Relaxed structures: Fm-3m Pt(100) on Pnma PdGe(111)

13 cells of Pt(100) on 2 of PdGe(111), with [01-2] along [10-1]; the film is strained by −2.7% and −3.7% in the plane and +4.6% along its normal. The learned potential PET-MAD placed the film on the substrate, for up to three pairs of terminations. DFT then relaxed up to 6 Å on each side of the interface, with the rest of the substrate held and the rest of the film rigid, and the same atoms of each slab alone.

The interface (Ge40Pd40Pt78), relaxed in r2SCAN+rVV10:
158
Lattice="4.9218 6.9804 0 -8.5872 6.9804 0 0 0 38.4" pbc="T T F"
Pd -4.385 3.693 6.992
Pd 2.37 3.693 6.992
Pd -5.174 7.846 7.335
Pd 1.581 7.846 7.335
Ge -0.972 1.365 7.701
Ge -2.805 8.346 7.701
Ge -2.503 4.627 8.128
Ge -5.38 5.603 8.146
Ge 1.374 5.603 8.146
Ge -4.335 11.607 8.128
Pd -7.748 6.575 8.155
Pd -0.993 6.575 8.155
Pd -0.203 3.686 8.456
Pd -2.036 10.667 8.456
Ge -6.921 8.978 8.592
Ge -0.166 8.978 8.592
Pd -2.528 2.427 9.53
Pd -4.36 9.408 9.53
Pd -3.49 6.621 9.648
Pd 3.265 6.621 9.648
Ge -7.8 7.012 10.552
Ge -1.045 7.012 10.552
Pd -5.917 5.311 10.733
Pd 0.838 5.311 10.733
Ge -0.708 3.372 10.905
Ge -3.474 4.42 10.869
Ge -2.541 10.353 10.905
Ge -5.307 11.4 10.869
Pd 1.717 2.466 11.09
Pd -0.115 9.446 11.09
Ge -5.041 7.698 11.276
Ge 1.713 7.698 11.276
Pd -0.765 1.145 12.107
Pd -2.597 8.126 12.107
Pd -1.644 5.316 12.406
Pd -3.477 12.296 12.406
Ge -5.949 5.728 13.23
Ge 0.806 5.728 13.23
Pd -4.105 3.999 13.442
Pd 2.649 3.999 13.442
Ge 1.079 2.069 13.584
Ge -1.655 3.1 13.64
Ge -0.754 9.05 13.584
Ge -3.488 10.08 13.64
Pd -5.058 8.15 13.782
Pd 1.696 8.15 13.782
Ge -3.215 6.421 13.995
Ge 3.54 6.421 13.995
Pd -7.508 6.816 14.827
Pd -0.768 6.823 14.801
Pd -1.611 11.018 15.047
Pd 0.188 4.062 15.099
Ge -4.079 4.436 15.951
Ge 2.661 4.46 15.959
Pd -4.064 9.699 16.132
Ge 0.181 1.819 16.239
Pd -2.232 2.708 16.244
Ge -5.676 7.825 16.294
Ge 1.069 7.753 16.308
Ge -1.636 8.797 16.299
Pd -3.243 6.876 16.501
Pd 3.509 6.854 16.481
Ge -3.227 12.052 16.597
Ge -1.378 5.152 16.69
Pd -5.667 5.613 17.484
Pd 1.085 5.605 17.612
Pd -6.602 9.785 17.734
Pd 0.259 9.705 17.757
Pd -0.545 1.585 18.586
Pd -2.249 8.508 18.642
Pd -3.136 12.506 18.936
Ge -2.474 3.215 18.953
Ge 3.101 6.438 19.031
Ge -3.966 6.753 19.012
Pd -1.578 5.707 19.058
Ge -6.739 7.601 19.074
Ge -1.319 10.779 19.278
Ge 0.285 7.462 19.386
Ge 0.344 3.838 19.501
Ge -4.853 10.372 19.463
Pt 0.757 9.53 20.724
Pt -5.092 8.282 20.819
Pt -2.947 9.999 21.023
Pt 2.35 7.415 21.075
Pt -0.305 1.937 21.242
Pt -1.944 4.024 21.235
Pt -1.357 7.829 21.211
Pt -4.638 12.205 21.195
Pt 1.925 3.457 21.31
Pt 0.287 5.647 21.253
Pt -3.491 6.166 21.265
Pt -7.306 6.773 21.311
Pt -5.673 4.664 21.397
Pt -2.248 2.18 23.243
Pt 0.547 7.583 23.245
Pt -3.235 8.129 23.226
Pt -1.06 9.677 23.246
Pt -0.045 3.778 23.343
Pt -3.805 4.296 23.313
Pt 2.15 5.419 23.297
Pt -1.637 5.957 23.329
Pt -5.365 6.531 23.317
Pt 4.293 7.053 23.285
Pt -6.991 8.623 23.328
Pt -4.812 10.212 23.256
Pt -2.689 11.851 23.31
Pt 1.866 3.53 25.346
Pt -1.932 4.063 25.348
Pt 0.26 5.682 25.333
Pt -3.519 6.23 25.343
Pt -7.29 6.75 25.339
Pt 2.426 7.3 25.321
Pt -1.341 7.839 25.331
Pt -5.113 8.378 25.345
Pt 0.824 9.429 25.337
Pt -2.951 9.969 25.326
Pt -0.774 11.571 25.331
Pt -4.555 12.126 25.326
Pt -0.324 1.916 25.36
Pt -2.204 2.191 27.381
Pt -0.029 3.802 27.381
Pt -3.807 4.338 27.381
Pt 2.146 5.412 27.381
Pt -1.632 5.949 27.381
Pt -5.41 6.486 27.381
Pt 4.321 7.023 27.381
Pt 0.543 7.56 27.381
Pt -3.236 8.097 27.381
Pt -7.014 8.634 27.381
Pt -1.061 9.708 27.381
Pt -4.838 10.245 27.381
Pt -2.664 11.856 27.381
Pt -0.317 1.921 29.432
Pt 1.858 3.532 29.432
Pt -1.92 4.069 29.432
Pt 0.255 5.679 29.432
Pt -3.523 6.216 29.432
Pt -7.301 6.753 29.432
Pt 2.43 7.29 29.432
Pt -1.348 7.827 29.432
Pt -5.126 8.364 29.432
Pt 0.827 9.438 29.432
Pt -2.951 9.975 29.432
Pt -0.776 11.586 29.432
Pt -4.554 12.123 29.432
Pt -2.208 2.189 31.437
Pt -0.033 3.799 31.437
Pt -3.812 4.336 31.437
Pt 2.141 5.41 31.437
Pt -1.637 5.947 31.437
Pt -5.415 6.484 31.437
Pt 4.316 7.021 31.437
Pt 0.538 7.558 31.437
Pt -3.24 8.095 31.437
Pt -7.018 8.632 31.437
Pt -1.065 9.706 31.437
Pt -4.843 10.243 31.437
Pt -2.668 11.854 31.437

The strained slab of Fm-3m Pt(100) alone (Pt78), relaxed in r2SCAN+rVV10:
78
Lattice="4.9218 6.9804 0 -8.5872 6.9804 0 0 0 24" pbc="T T F"
Pt -0.302 1.921 6.925
Pt 1.873 3.532 6.926
Pt -1.905 4.068 6.925
Pt 0.27 5.679 6.925
Pt -3.509 6.216 6.925
Pt -7.287 6.754 6.926
Pt 2.444 7.29 6.925
Pt -1.334 7.827 6.925
Pt -5.112 8.365 6.926
Pt 0.842 9.438 6.924
Pt -2.937 9.976 6.925
Pt -0.762 11.587 6.925
Pt -4.54 12.123 6.926
Pt -2.19 2.188 8.926
Pt -0.014 3.799 8.927
Pt -3.792 4.336 8.927
Pt 2.16 5.41 8.927
Pt -1.617 5.947 8.927
Pt -5.396 6.484 8.927
Pt 4.335 7.021 8.927
Pt 0.557 7.558 8.926
Pt -3.221 8.094 8.927
Pt -6.998 8.631 8.927
Pt -1.046 9.706 8.927
Pt -4.824 10.242 8.926
Pt -2.649 11.854 8.927
Pt -0.298 1.919 10.977
Pt 1.877 3.53 10.977
Pt -1.901 4.067 10.978
Pt 0.274 5.678 10.977
Pt -3.504 6.215 10.977
Pt -7.282 6.752 10.977
Pt 2.449 7.289 10.977
Pt -1.329 7.825 10.977
Pt -5.107 8.363 10.977
Pt 0.846 9.436 10.977
Pt -2.932 9.974 10.977
Pt -0.757 11.584 10.977
Pt -4.535 12.121 10.977
Pt -2.183 2.188 13.02
Pt -0.008 3.799 13.02
Pt -3.786 4.336 13.02
Pt 2.167 5.41 13.02
Pt -1.611 5.947 13.02
Pt -5.389 6.484 13.02
Pt 4.342 7.021 13.02
Pt 0.564 7.558 13.02
Pt -3.214 8.095 13.02
Pt -6.992 8.632 13.02
Pt -1.039 9.706 13.02
Pt -4.817 10.243 13.02
Pt -2.642 11.853 13.02
Pt -0.296 1.918 15.072
Pt 1.879 3.529 15.072
Pt -1.899 4.066 15.072
Pt 0.276 5.677 15.072
Pt -3.502 6.214 15.072
Pt -7.28 6.751 15.072
Pt 2.451 7.288 15.072
Pt -1.327 7.825 15.072
Pt -5.105 8.362 15.072
Pt 0.848 9.435 15.072
Pt -2.93 9.973 15.072
Pt -0.755 11.583 15.072
Pt -4.533 12.12 15.072
Pt -2.187 2.186 17.076
Pt -0.012 3.797 17.076
Pt -3.79 4.334 17.076
Pt 2.163 5.408 17.076
Pt -1.615 5.945 17.076
Pt -5.393 6.482 17.076
Pt 4.338 7.019 17.076
Pt 0.56 7.556 17.076
Pt -3.218 8.093 17.076
Pt -6.996 8.63 17.076
Pt -1.044 9.703 17.076
Pt -4.822 10.24 17.076
Pt -2.647 11.851 17.076

The interface (Ge40Pd40Pt78), relaxed in r2SCAN+rVV10:
158
Lattice="4.9218 6.9804 0 -8.5872 6.9804 0 0 0 38.4" pbc="T T F"
Pd -5.167 7.631 7.109
Pd 1.587 7.631 7.109
Ge -0.948 1.217 7.387
Ge -2.781 8.197 7.387
Ge -2.673 4.598 7.724
Ge -5.219 5.316 7.685
Ge 1.536 5.316 7.685
Ge -4.505 11.578 7.724
Pd -7.721 6.42 7.816
Pd -0.967 6.42 7.816
Pd -0.181 3.592 8.032
Pd -2.013 10.573 8.032
Ge -6.908 8.922 8.198
Ge -0.154 8.922 8.198
Pd -2.577 2.433 9.097
Pd -4.41 9.413 9.097
Pd -3.465 6.622 9.372
Pd 3.29 6.622 9.372
Ge -7.789 7.026 10.155
Ge -1.034 7.026 10.155
Pd -5.932 5.29 10.333
Pd 0.822 5.29 10.333
Ge -0.727 3.355 10.485
Ge -3.486 4.388 10.492
Ge -2.559 10.335 10.485
Ge -5.319 11.368 10.492
Pd 1.702 2.452 10.729
Pd -0.13 9.432 10.729
Ge -5.052 7.697 10.9
Ge 1.702 7.697 10.9
Pd -0.768 1.149 11.755
Pd -2.601 8.129 11.755
Pd -1.644 5.316 12.019
Pd -3.477 12.296 12.019
Ge -5.949 5.728 12.842
Ge 0.806 5.728 12.842
Pd -4.105 3.999 13.055
Pd 2.649 3.999 13.055
Ge 1.079 2.069 13.197
Ge -0.754 9.05 13.197
Ge -1.655 3.1 13.253
Ge -3.488 10.08 13.253
Pd -5.058 8.15 13.395
Pd 1.696 8.15 13.395
Ge -3.215 6.421 13.607
Ge 3.54 6.421 13.607
Pd -7.506 6.821 14.432
Pd -0.774 6.82 14.41
Pd 0.197 4.056 14.703
Pd -1.632 11.022 14.722
Ge 2.658 4.436 15.601
Ge -4.094 4.502 15.554
Pd -2.256 2.752 15.714
Pd -4.08 9.683 15.813
Ge 0.24 1.834 15.87
Ge 1.068 7.812 15.864
Ge -1.703 8.768 15.863
Ge -5.676 7.754 15.955
Pd -3.263 6.862 16.115
Pd 3.543 6.909 16.064
Ge -3.231 12.098 16.292
Ge -1.309 5.208 16.371
Pd 1.1 5.666 17.064
Pd -5.66 5.587 17.235
Pd 0.106 9.719 17.207
Pd -6.526 9.673 17.391
Ge -2.014 3.307 18.174
Pd -0.325 1.475 18.261
Pd -2.251 8.488 18.28
Ge 2.719 6.991 18.588
Pd -3.305 12.508 18.672
Pd -1.23 5.733 18.841
Ge -3.741 6.574 18.758
Ge -6.67 7.439 18.867
Ge -4.326 9.916 18.912
Ge 0.203 7.89 18.998
Ge -1.47 10.829 19.032
Pd 2.602 4.684 19.233
Pd -3.893 4.187 19.256
Ge 0.427 3.53 19.479
Pt -4.921 8.006 20.509
Pt -1.717 3.708 20.939
Pt -2.755 9.58 20.861
Pt -0.091 1.558 21.025
Pt 2.704 6.925 21.007
Pt -1.148 7.458 21.036
Pt 1.05 9.043 21.01
Pt -7.053 6.431 21.108
Pt 0.522 5.328 21.161
Pt -3.325 5.927 21.172
Pt 2.158 3.061 21.283
Pt -0.63 11.227 21.294
Pt -4.254 11.755 21.259
Pt -1.988 1.823 23.092
Pt 0.783 7.209 23.137
Pt -3.005 7.752 23.097
Pt 0.163 3.409 23.186
Pt -3.565 3.947 23.154
Pt 2.395 5.059 23.217
Pt -1.4 5.59 23.155
Pt -5.161 6.166 23.187
Pt 4.558 6.711 23.189
Pt -6.765 8.253 23.197
Pt -0.854 9.3 23.163
Pt -4.568 9.83 23.192
Pt -2.443 11.497 23.235
Pt -0.095 1.56 25.235
Pt 2.09 3.158 25.226
Pt -1.695 3.699 25.203
Pt 0.489 5.316 25.206
Pt -3.276 5.851 25.203
Pt -7.045 6.4 25.23
Pt 2.661 6.94 25.215
Pt -1.106 7.459 25.216
Pt -4.868 8 25.225
Pt 1.066 9.07 25.213
Pt -2.712 9.591 25.222
Pt -0.533 11.206 25.213
Pt -4.318 11.763 25.236
Pt -1.965 1.821 27.262
Pt 0.21 3.432 27.262
Pt -3.568 3.969 27.262
Pt 2.385 5.043 27.262
Pt -1.394 5.58 27.262
Pt -5.171 6.117 27.262
Pt 4.559 6.654 27.262
Pt 0.782 7.191 27.262
Pt -2.997 7.728 27.262
Pt -6.774 8.265 27.262
Pt -0.822 9.339 27.262
Pt -4.6 9.876 27.262
Pt -2.425 11.487 27.262
Pt -0.078 1.551 29.314
Pt 2.097 3.162 29.314
Pt -1.681 3.699 29.314
Pt 0.494 5.31 29.314
Pt -3.284 5.847 29.314
Pt -7.062 6.384 29.314
Pt 2.669 6.921 29.314
Pt -1.109 7.458 29.314
Pt -4.887 7.995 29.314
Pt 1.066 9.069 29.314
Pt -2.712 9.606 29.314
Pt -0.537 11.217 29.314
Pt -4.315 11.754 29.314
Pt -1.969 1.819 31.318
Pt 0.205 3.43 31.318
Pt -3.573 3.967 31.318
Pt 2.38 5.041 31.318
Pt -1.398 5.578 31.318
Pt -5.176 6.115 31.318
Pt 4.555 6.652 31.318
Pt 0.777 7.189 31.318
Pt -3.001 7.726 31.318
Pt -6.779 8.263 31.318
Pt -0.826 9.337 31.318
Pt -4.604 9.874 31.318
Pt -2.429 11.484 31.318

The interface (Ge40Pd40Pt78), relaxed in r2SCAN+rVV10:
158
Lattice="4.9218 6.9804 0 -8.5872 6.9804 0 0 0 38.4" pbc="T T F"
Ge -2.645 2.55 7.115
Ge -4.478 9.53 7.115
Ge -4.471 5.892 7.289
Ge 2.284 5.892 7.289
Ge -7.104 6.793 7.387
Ge -0.349 6.793 7.387
Pd -2.729 7.706 7.449
Pd 4.025 7.706 7.449
Pd -1.918 4.901 7.695
Pd -3.751 11.881 7.695
Ge -0.019 3.201 7.751
Ge -1.851 10.182 7.751
Pd -4.429 3.682 8.585
Pd 2.326 3.682 8.585
Pd -5.313 7.911 8.935
Pd 1.441 7.911 8.935
Ge -1.004 1.35 9.769
Ge -2.836 8.331 9.769
Pd -7.756 6.567 9.979
Pd -1.002 6.567 9.979
Ge -2.572 4.626 10.066
Ge -5.297 5.665 10.053
Ge 1.458 5.665 10.053
Ge -4.405 11.606 10.066
Pd -0.119 3.754 10.339
Pd -1.951 10.734 10.339
Ge -6.876 9.003 10.472
Ge -0.122 9.003 10.472
Pd -2.601 2.427 11.357
Pd -4.434 9.407 11.357
Pd -3.486 6.602 11.62
Pd 3.268 6.602 11.62
Ge -7.781 7.021 12.439
Ge -1.027 7.021 12.439
Pd -5.938 5.291 12.651
Pd 0.817 5.291 12.651
Ge -0.754 3.362 12.793
Ge -3.488 4.392 12.85
Ge -2.586 10.342 12.793
Ge -5.321 11.372 12.85
Pd 1.696 2.462 12.991
Pd -0.137 9.443 12.991
Ge -5.047 7.713 13.204
Ge 1.707 7.713 13.204
Pd -0.765 1.145 14.027
Pd -2.597 8.126 14.027
Pd -1.641 5.34 14.289
Pd -3.476 12.314 14.3
Pd -4.118 4.024 15.221
Ge 0.878 5.715 15.153
Ge -5.974 5.772 15.193
Pd 2.713 3.99 15.369
Ge -1.595 3.147 15.514
Ge -0.75 9.09 15.484
Ge 1.063 2.075 15.597
Pd 1.764 8.192 15.629
Ge -3.48 10.096 15.564
Pd -5.071 8.164 15.657
Ge 3.588 6.394 15.966
Ge -3.156 6.519 15.969
Pd -0.732 6.911 16.569
Pd -7.486 6.802 16.816
Pd 0.142 4.16 16.943
Pd -1.599 10.932 16.986
Ge -4.021 4.615 17.597
Pd -2.157 2.74 17.906
Ge 1.13 7.787 18.033
Pd -6.746 9.3 17.973
Pd -4.013 9.818 17.974
Pd 3.515 6.858 18.358
Pd -2.983 6.857 18.461
Ge -3.265 12.126 18.695
Ge 2.186 4.693 18.756
Ge -1.895 9.033 18.95
Pd -5.699 5.467 19.11
Pd 0.062 5.974 19.127
Ge -5.236 7.91 19.214
Pd 0.379 9.772 19.179
Ge -0.241 2.008 19.314
Ge -2.021 4.631 19.499
Pt -4.916 10.639 20.521
Pt -2.294 2.49 20.866
Pt -3.384 8.448 20.877
Pt -6.974 8.973 20.907
Pt 2.103 5.777 21.004
Pt -2.775 12.2 21.045
Pt -0.069 4.076 21.052
Pt 4.284 7.345 21.07
Pt 0.458 7.89 21.122
Pt -3.921 4.668 21.162
Pt -1.743 6.344 21.224
Pt -1.255 10.05 21.185
Pt -5.494 6.812 21.356
Pt -0.375 2.274 23.089
Pt 1.807 3.863 23.058
Pt 0.202 6.013 23.149
Pt 2.389 7.643 23.117
Pt -5.222 8.747 23.143
Pt -3.111 10.288 23.094
Pt -4.655 12.425 23.058
Pt -2.001 4.369 23.175
Pt -5.819 4.883 23.229
Pt -3.602 6.566 23.238
Pt -7.421 7.093 23.201
Pt -1.45 8.185 23.197
Pt 0.768 9.742 23.159
Pt -2.26 2.519 25.208
Pt -0.102 4.137 25.179
Pt -3.892 4.647 25.221
Pt 2.072 5.737 25.165
Pt -1.706 6.284 25.206
Pt -5.516 6.813 25.215
Pt 4.234 7.356 25.179
Pt 0.489 7.893 25.202
Pt -3.336 8.443 25.217
Pt -7.103 8.987 25.193
Pt -1.154 10.025 25.231
Pt -4.94 10.58 25.172
Pt -2.787 12.166 25.192
Pt -0.402 2.252 27.243
Pt 1.773 3.863 27.243
Pt -2.005 4.4 27.243
Pt -5.783 4.937 27.243
Pt 0.17 6.011 27.243
Pt -3.608 6.548 27.243
Pt -7.386 7.085 27.243
Pt 2.345 7.622 27.243
Pt -1.433 8.159 27.243
Pt -5.211 8.695 27.243
Pt 0.742 9.769 27.243
Pt -3.036 10.306 27.243
Pt -4.639 12.454 27.243
Pt -2.293 2.519 29.294
Pt -0.118 4.13 29.294
Pt -3.896 4.667 29.294
Pt 2.057 5.741 29.294
Pt -1.721 6.278 29.294
Pt -5.499 6.815 29.294
Pt 4.232 7.352 29.294
Pt 0.454 7.889 29.294
Pt -3.324 8.425 29.294
Pt -7.102 8.962 29.294
Pt -1.149 10.036 29.294
Pt -4.927 10.573 29.294
Pt -2.752 12.184 29.294
Pt -0.406 2.25 31.299
Pt 1.769 3.861 31.299
Pt -2.009 4.398 31.299
Pt -5.787 4.935 31.299
Pt 0.166 6.009 31.299
Pt -3.612 6.546 31.299
Pt -7.39 7.082 31.299
Pt 2.341 7.619 31.299
Pt -1.437 8.156 31.299
Pt -5.215 8.693 31.299
Pt 0.738 9.767 31.299
Pt -3.04 10.304 31.299
Pt -4.644 12.452 31.299
